Relaxed point defects in HfC4Al4 (P3m1)

Each is one defect in a periodic cell, named by the atoms that it adds and removes. Nearby atoms may have rearranged, and its site needn't be the most stable one. Unless it was free, the lattice is the bulk crystal's, which may come from another functional.

One Al vacancy (Al55C56Hf14), relaxed in r2SCAN:
125
Lattice="-8.3218 -2.8828 0 1.6644 8.6483 0 4.9931 14.4138 -21.9881" pbc="T T T"
Hf -1.705 14.382 -21.843
Hf 4.988 14.465 -21.845
Hf 3.378 17.275 -21.839
C 1.664 12.494 -20.598
C -1.541 12.432 -20.492
C 3.213 15.3 -20.492
C -0.04 15.376 -20.533
C 1.684 18.222 -20.513
C -1.644 18.291 -20.517
C 4.987 18.395 -20.492
Al 3.276 13.383 -19.785
Al 0.088 13.451 -19.782
Al 1.583 16.313 -19.793
Al -1.635 16.406 -19.793
Al 0.051 19.164 -19.797
Al 3.296 19.301 -19.785
Al -1.779 12.56 -18.213
Al 3.445 15.442 -18.215
Al 4.994 18.125 -18.214
Al -3.331 9.62 -17.768
C -1.658 10.601 -17.808
C -0.027 13.432 -17.801
C 3.323 13.488 -17.803
C -1.693 16.325 -17.806
C 1.689 16.317 -17.806
Al 1.675 18.256 -17.781
C 3.363 19.206 -17.804
C -3.328 13.454 -17.665
Al -0.006 15.369 -17.719
Al 1.665 12.492 -17.599
Al 1.727 10.502 -15.807
Al -1.655 10.643 -15.821
Al -0.092 13.42 -15.805
Al -3.332 13.456 -15.78
Al 3.355 13.541 -15.809
Al -1.739 16.309 -15.818
Al 1.736 16.304 -15.818
C -3.327 9.622 -15.081
C 0.01 9.605 -15.074
C 1.664 12.49 -15.142
C -0.01 15.372 -15.102
C -1.67 12.488 -14.923
C 3.33 15.382 -14.924
C 4.993 18.257 -14.921
Hf -1.662 8.653 -13.593
Hf 1.672 8.647 -13.51
Hf -3.327 11.543 -13.539
Hf -0.002 11.527 -13.524
Hf 3.325 11.524 -13.524
Hf -1.682 14.413 -13.53
Hf 1.666 14.415 -13.546
C -3.323 7.695 -12.276
C -0.014 7.689 -12.274
C -1.652 10.552 -12.273
C 0.016 13.447 -12.269
C 3.319 13.444 -12.269
C 1.664 10.577 -12.219
C -3.324 13.454 -12.242
Al -1.661 6.739 -11.283
Al -3.317 9.603 -11.281
Al -1.662 12.488 -11.264
Al 3.326 15.364 -11.265
Al -4.977 6.722 -11.201
Al -0.03 9.593 -11.214
Al 1.664 12.511 -11.209
C -1.666 6.727 -9.393
C 1.667 6.726 -9.377
C -3.331 9.612 -9.39
C -1.664 12.484 -9.376
C -4.967 6.717 -9.281
C -0.024 9.59 -9.289
C 1.661 12.519 -9.284
Al 1.66 10.569 -8.862
Al -4.992 4.745 -8.794
Al -1.724 4.843 -8.794
Al -0.005 7.618 -8.793
Al -3.268 7.723 -8.793
Al -1.719 10.594 -8.792
Al 3.38 13.482 -8.794
Al -4.991 6.726 -6.977
Al -0.002 9.608 -6.97
Al 1.665 12.494 -6.98
C -4.991 4.807 -6.75
C -1.661 4.805 -6.753
C -3.331 7.686 -6.752
C -0.001 7.69 -6.752
C 1.664 10.57 -6.791
C -6.659 1.922 -6.75
C -1.664 10.567 -6.749
Al -3.326 3.842 -6.571
Al 1.665 6.729 -6.567
Al -3.33 9.607 -6.553
Al -1.665 6.727 -6.547
Al 1.664 10.571 -4.755
Al -6.71 1.896 -4.692
Al -3.28 1.895 -4.691
Al -1.604 4.765 -4.699
Al -4.992 4.862 -4.694
Al -3.395 7.652 -4.698
Al 0.002 7.76 -4.698
C -1.665 6.726 -4.25
C -4.995 0.953 -4.235
C -3.323 3.847 -4.232
C 1.658 6.731 -4.233
C 0.006 3.807 -4.111
C -5.029 6.738 -4.111
C 0.027 9.633 -4.113
Al -5.037 0.928 -2.319
Al -3.279 3.823 -2.316
Al -6.663 3.897 -2.317
Al -1.664 6.726 -2.341
Al -1.638 0.99 -2.223
Al 0.01 3.807 -2.221
Al -5.03 6.735 -2.222
C -5.012 -0.965 -1.283
C -6.655 1.917 -1.278
C -3.325 1.929 -1.277
C -5.001 4.805 -1.275
C -1.652 4.791 -1.28
C 0.006 7.705 -1.283
C -0.001 1.922 -1.163
Hf -3.324 -0.007 -0.06
Hf -4.992 2.881 -0.104
Hf -3.322 5.774 -0.057
Hf -0.006 5.766 -0.058
